Relaxed structures from a DFT study of a vacancy of La in La2O3 (P-3m1)

They can include metastable forms and reference structures, such as a clean host or a free molecule. Learned potentials proposed many of the starting structures, and made any amorphous part.

A periodic cell (La47O72, charge -3), relaxed in HSE06:
119
Lattice="0 13.5758 0 11.757 -6.7879 0 0 -6.7879 -12.2783" pbc="T T T"
O 11.637 -11.227 -11.499
O 4.04 -4.438 -11.5
O 1.96 5.531 -11.503
O 5.919 -7.938 -11.416
O 9.819 -7.921 -11.376
O 7.814 -4.55 -11.374
O 11.746 -4.49 -11.397
O 1.96 -1.068 -11.443
O 5.858 -1.133 -11.376
O 9.758 -1.15 -11.415
O 7.863 2.237 -11.373
O 3.931 2.298 -11.397
La 5.795 -5.671 -10.751
La 0.064 -2.294 -10.755
La 3.856 -2.294 -10.755
La 9.882 1.117 -10.752
La 0.025 4.595 -10.756
La 3.895 4.595 -10.756
La 7.86 -9.069 -10.73
La 9.81 -5.647 -10.716
La 7.817 -2.281 -10.73
La 5.867 1.141 -10.716
La 1.96 1.175 -10.73
O 9.832 -10.189 -9.186
O 7.899 -6.82 -9.162
O 5.846 -3.401 -9.186
O 9.748 -3.44 -9.198
O 7.778 -0.032 -9.162
O 0.018 0.094 -9.199
O 3.903 0.094 -9.199
O 5.929 3.348 -9.198
O 1.96 3.421 -9.219
O 4.174 -6.947 -9.101
O 1.96 -3.028 -9.117
O 11.504 -0.16 -9.1
La 3.921 -4.494 -7.764
La 1.96 5.715 -7.796
La -0.001 9.082 -7.764
La 9.774 -7.928 -7.701
La 7.853 -4.548 -7.694
La 1.96 -1.102 -7.674
La 5.903 -1.14 -7.701
La 9.82 -1.129 -7.698
La 7.824 2.24 -7.694
La 0.017 2.261 -7.667
La 3.903 2.261 -7.667
La 5.858 5.659 -7.698
O 1.96 7.979 -7.134
O 11.739 -9.025 -7.013
O 9.821 -5.662 -7.004
O 5.877 -5.629 -7.024
O 7.84 -2.307 -7.032
O 3.938 -2.237 -7.013
O 5.856 1.126 -7.004
O 1.96 1.186 -6.987
O 9.8 1.159 -7.025
O 0.038 4.508 -7.02
O 3.882 4.508 -7.021
O 7.838 4.481 -7.032
O 1.96 5.764 -5.363
O 9.73 -7.947 -5.291
O 3.917 -4.508 -5.298
O 5.948 -1.159 -5.291
O 0.003 9.068 -5.298
O 7.845 -4.546 -5.237
O 1.96 -1.091 -5.174
O 9.81 -1.122 -5.236
O 7.832 2.242 -5.237
O 0.016 2.261 -5.167
O 3.904 2.261 -5.167
O 5.868 5.666 -5.236
La 11.726 -9.016 -4.596
La 9.813 -5.698 -4.574
La 5.862 -5.642 -4.61
La 7.873 -2.288 -4.606
La 3.951 -2.228 -4.596
La 5.865 1.09 -4.575
La 9.815 1.146 -4.61
La 7.804 4.5 -4.606
La 0.063 4.559 -4.61
La 3.857 4.559 -4.61
La 1.96 7.978 -4.648
La 1.96 1.146 -4.454
O 11.503 -6.934 -3.189
O 4.174 -0.146 -3.19
O 1.96 3.728 -3.221
O 5.904 -3.418 -3.084
O 9.773 3.37 -3.084
O 0.02 6.858 -3.094
O 3.9 6.858 -3.094
O 1.96 10.185 -3.063
O 9.783 -3.397 -3.025
O 7.87 -0.027 -3.047
O 5.895 3.391 -3.024
O 7.807 6.761 -3.047
O 1.96 1.157 -1.815
La 5.915 -1.15 -1.583
La 9.799 -1.129 -1.55
La 11.753 2.28 -1.557
La 9.762 5.638 -1.583
La 1.96 5.725 -1.596
La 5.879 5.659 -1.55
La 3.925 9.068 -1.557
La 7.846 -4.543 -1.547
La 11.711 -4.485 -1.526
La 1.96 -1.16 -1.529
La 7.831 2.245 -1.547
La 3.967 2.304 -1.526
O 9.786 -5.691 -0.927
O 3.955 -2.252 -0.938
O 7.877 -2.293 -0.882
O 5.891 1.097 -0.927
O 9.801 1.133 -0.886
O 7.8 4.495 -0.882
O 11.722 4.535 -0.938
O 0.021 4.576 -0.944
O 3.899 4.576 -0.944
O 5.876 7.92 -0.886
O 1.96 7.987 -0.892

A periodic cell (La47O72, charge -3), relaxed in DD-r2SCAN (22.5% exact exchange):
119
Lattice="0 13.59 0 11.7693 -6.795 0 0 -6.795 -12.2225" pbc="T T T"
O 11.647 -11.24 -11.442
O 5.923 -7.946 -11.369
O 4.045 -4.445 -11.442
O 9.77 -1.151 -11.369
O 1.961 -1.075 -11.39
O 1.961 5.532 -11.444
O 9.828 -7.929 -11.33
O 7.826 -4.553 -11.328
O 11.758 -4.5 -11.346
O 5.864 -1.134 -11.33
O 7.866 2.242 -11.328
O 3.934 2.295 -11.346
La 7.867 -9.076 -10.683
La 5.806 -5.677 -10.703
La 9.817 -5.655 -10.671
La 0.059 -2.296 -10.706
La 3.863 -2.296 -10.706
La 7.825 -2.281 -10.683
La 5.875 1.14 -10.671
La 9.886 1.118 -10.703
La 1.961 1.171 -10.681
La 0.021 4.595 -10.706
La 3.902 4.595 -10.706
O 9.83 -10.195 -9.156
O 5.862 -3.4 -9.156
O 9.766 -3.433 -9.166
O 0.015 0.076 -9.164
O 3.908 0.076 -9.164
O 1.961 3.411 -9.179
O 5.926 3.362 -9.166
O 4.166 -6.944 -9.059
O 7.896 -6.823 -9.138
O 1.961 -3.057 -9.069
O 11.526 -0.149 -9.059
O 7.796 -0.028 -9.138
La 3.915 -4.508 -7.752
La 1.961 5.722 -7.777
La 0.008 9.082 -7.752
La 9.79 -7.937 -7.679
La 7.856 -4.55 -7.673
La 5.902 -1.142 -7.679
La 9.827 -1.131 -7.673
La 7.836 2.245 -7.673
La 5.865 5.664 -7.673
La 1.961 -1.106 -7.646
La 0.018 2.265 -7.643
La 3.905 2.265 -7.643
O 1.961 7.979 -7.1
O 11.749 -9.04 -6.993
O 9.828 -5.667 -6.988
O 5.883 -5.635 -7.006
O 7.844 -2.305 -7.01
O 3.943 -2.245 -6.993
O 5.864 1.128 -6.989
O 1.961 1.182 -6.965
O 9.809 1.16 -7.006
O 0.036 4.512 -7
O 3.886 4.512 -7
O 7.848 4.49 -7.01
O 9.746 -7.953 -5.265
O 3.919 -4.517 -5.278
O 5.947 -1.158 -5.265
O 1.961 5.761 -5.333
O 0.004 9.073 -5.278
O 7.852 -4.548 -5.218
O 1.961 -1.099 -5.157
O 9.819 -1.124 -5.217
O 7.84 2.247 -5.218
O 0.015 2.262 -5.153
O 3.908 2.262 -5.153
O 5.873 5.671 -5.217
La 11.741 -9.032 -4.578
La 9.822 -5.699 -4.557
La 5.868 -5.648 -4.594
La 7.878 -2.287 -4.586
La 3.951 -2.237 -4.578
La 5.871 1.096 -4.557
La 9.824 1.147 -4.594
La 7.814 4.508 -4.586
La 0.058 4.559 -4.589
La 3.865 4.559 -4.589
La 1.961 7.979 -4.627
La 1.961 1.144 -4.432
O 11.538 -6.928 -3.172
O 4.154 -0.133 -3.172
O 1.961 3.7 -3.2
O 5.906 -3.421 -3.079
O 9.786 3.374 -3.079
O 0.016 6.856 -3.084
O 3.907 6.856 -3.084
O 1.961 10.191 -3.059
O 9.795 -3.398 -3.029
O 7.876 -0.023 -3.047
O 5.897 3.397 -3.029
O 7.816 6.772 -3.047
O 1.961 1.155 -1.787
La 7.853 -4.547 -1.554
La 5.918 -1.15 -1.587
La 9.812 -1.13 -1.559
La 7.839 2.248 -1.554
La 11.765 2.281 -1.562
La 9.774 5.645 -1.587
La 1.961 5.725 -1.597
La 5.88 5.665 -1.559
La 3.927 9.076 -1.562
La 11.729 -4.495 -1.529
La 1.961 -1.157 -1.531
La 3.963 2.3 -1.529
O 9.793 -5.696 -0.935
O 3.959 -2.258 -0.943
O 7.884 -2.294 -0.894
O 5.899 1.099 -0.935
O 9.81 1.134 -0.894
O 7.808 4.501 -0.894
O 11.733 4.537 -0.943
O 0.02 4.579 -0.948
O 3.903 4.579 -0.948
O 5.882 7.929 -0.894
O 1.961 7.99 -0.899

A periodic cell (La47O72, charge -3), relaxed in r2SCAN:
119
Lattice="0 13.632 0 11.8057 -6.816 0 0 -6.816 -12.2535" pbc="T T T"
O 11.688 -11.277 -11.468
O 4.053 -4.461 -11.468
O 1.968 5.554 -11.47
O 5.94 -7.97 -11.395
O 9.858 -7.954 -11.359
O 7.85 -4.567 -11.356
O 11.795 -4.514 -11.376
O 9.8 -1.154 -11.395
O 1.967 -1.078 -11.418
O 5.883 -1.138 -11.359
O 7.891 2.249 -11.356
O 3.946 2.302 -11.376
La 7.891 -9.105 -10.708
La 5.825 -5.694 -10.728
La 9.848 -5.672 -10.697
La 0.059 -2.303 -10.731
La 3.876 -2.303 -10.731
La 7.85 -2.289 -10.708
La 5.892 1.144 -10.697
La 9.916 1.122 -10.728
La 1.967 1.175 -10.706
La 0.022 4.608 -10.731
La 3.913 4.608 -10.731
O 9.86 -10.227 -9.179
O 7.919 -6.844 -9.161
O 5.88 -3.411 -9.179
O 9.799 -3.445 -9.191
O 7.821 -0.028 -9.161
O 0.016 0.076 -9.189
O 3.919 0.076 -9.189
O 1.967 3.421 -9.204
O 5.942 3.371 -9.191
O 4.177 -6.963 -9.08
O 1.968 -3.068 -9.092
O 11.564 -0.147 -9.08
La 3.927 -4.521 -7.775
La 1.967 5.741 -7.799
La 0.008 9.111 -7.775
La 9.819 -7.962 -7.701
La 7.881 -4.565 -7.695
La 1.968 -1.11 -7.668
La 5.921 -1.146 -7.701
La 9.858 -1.134 -7.695
La 0.018 2.273 -7.666
La 3.917 2.273 -7.666
La 7.86 2.251 -7.695
La 5.882 5.682 -7.695
O 1.967 8.005 -7.12
O 11.785 -9.068 -7.012
O 5.902 -5.651 -7.024
O 9.859 -5.685 -7.007
O 3.956 -2.252 -7.012
O 7.87 -2.313 -7.029
O 5.882 1.131 -7.007
O 1.968 1.186 -6.982
O 9.839 1.165 -7.024
O 0.038 4.526 -7.018
O 3.897 4.526 -7.018
O 7.87 4.503 -7.029
O 9.775 -7.978 -5.279
O 3.932 -4.53 -5.292
O 5.966 -1.162 -5.28
O 1.967 5.78 -5.348
O 0.003 9.102 -5.292
O 7.877 -4.563 -5.231
O 1.967 -1.102 -5.171
O 9.85 -1.127 -5.23
O 0.015 2.269 -5.167
O 3.92 2.269 -5.167
O 7.864 2.253 -5.231
O 5.891 5.689 -5.23
La 11.777 -9.06 -4.588
La 5.885 -5.665 -4.604
La 9.853 -5.717 -4.567
La 7.903 -2.295 -4.597
La 3.964 -2.244 -4.588
La 5.888 1.099 -4.567
La 9.855 1.151 -4.604
La 7.838 4.521 -4.597
La 0.059 4.573 -4.6
La 3.876 4.573 -4.6
La 1.967 8.005 -4.637
La 1.967 1.148 -4.446
O 11.574 -6.949 -3.183
O 4.167 -0.133 -3.183
O 1.967 3.711 -3.211
O 5.924 -3.43 -3.086
O 7.899 -0.024 -3.052
O 9.817 3.386 -3.086
O 7.842 6.792 -3.052
O 0.018 6.878 -3.091
O 3.917 6.878 -3.091
O 1.967 10.221 -3.066
O 9.823 -3.408 -3.035
O 5.917 3.408 -3.035
O 1.968 1.159 -1.784
La 7.877 -4.562 -1.561
La 5.937 -1.154 -1.592
La 9.841 -1.134 -1.565
La 7.864 2.254 -1.561
La 11.802 2.287 -1.569
La 1.967 5.744 -1.602
La 5.9 5.682 -1.565
La 9.804 5.662 -1.592
La 3.939 9.103 -1.569
La 11.765 -4.508 -1.534
La 1.967 -1.161 -1.535
La 3.976 2.308 -1.534
O 9.824 -5.713 -0.936
O 3.971 -2.265 -0.944
O 7.907 -2.301 -0.895
O 5.917 1.103 -0.936
O 9.841 1.137 -0.897
O 7.833 4.515 -0.895
O 0.02 4.593 -0.949
O 3.915 4.593 -0.949
O 11.77 4.551 -0.944
O 1.967 8.015 -0.9
O 5.9 7.953 -0.897
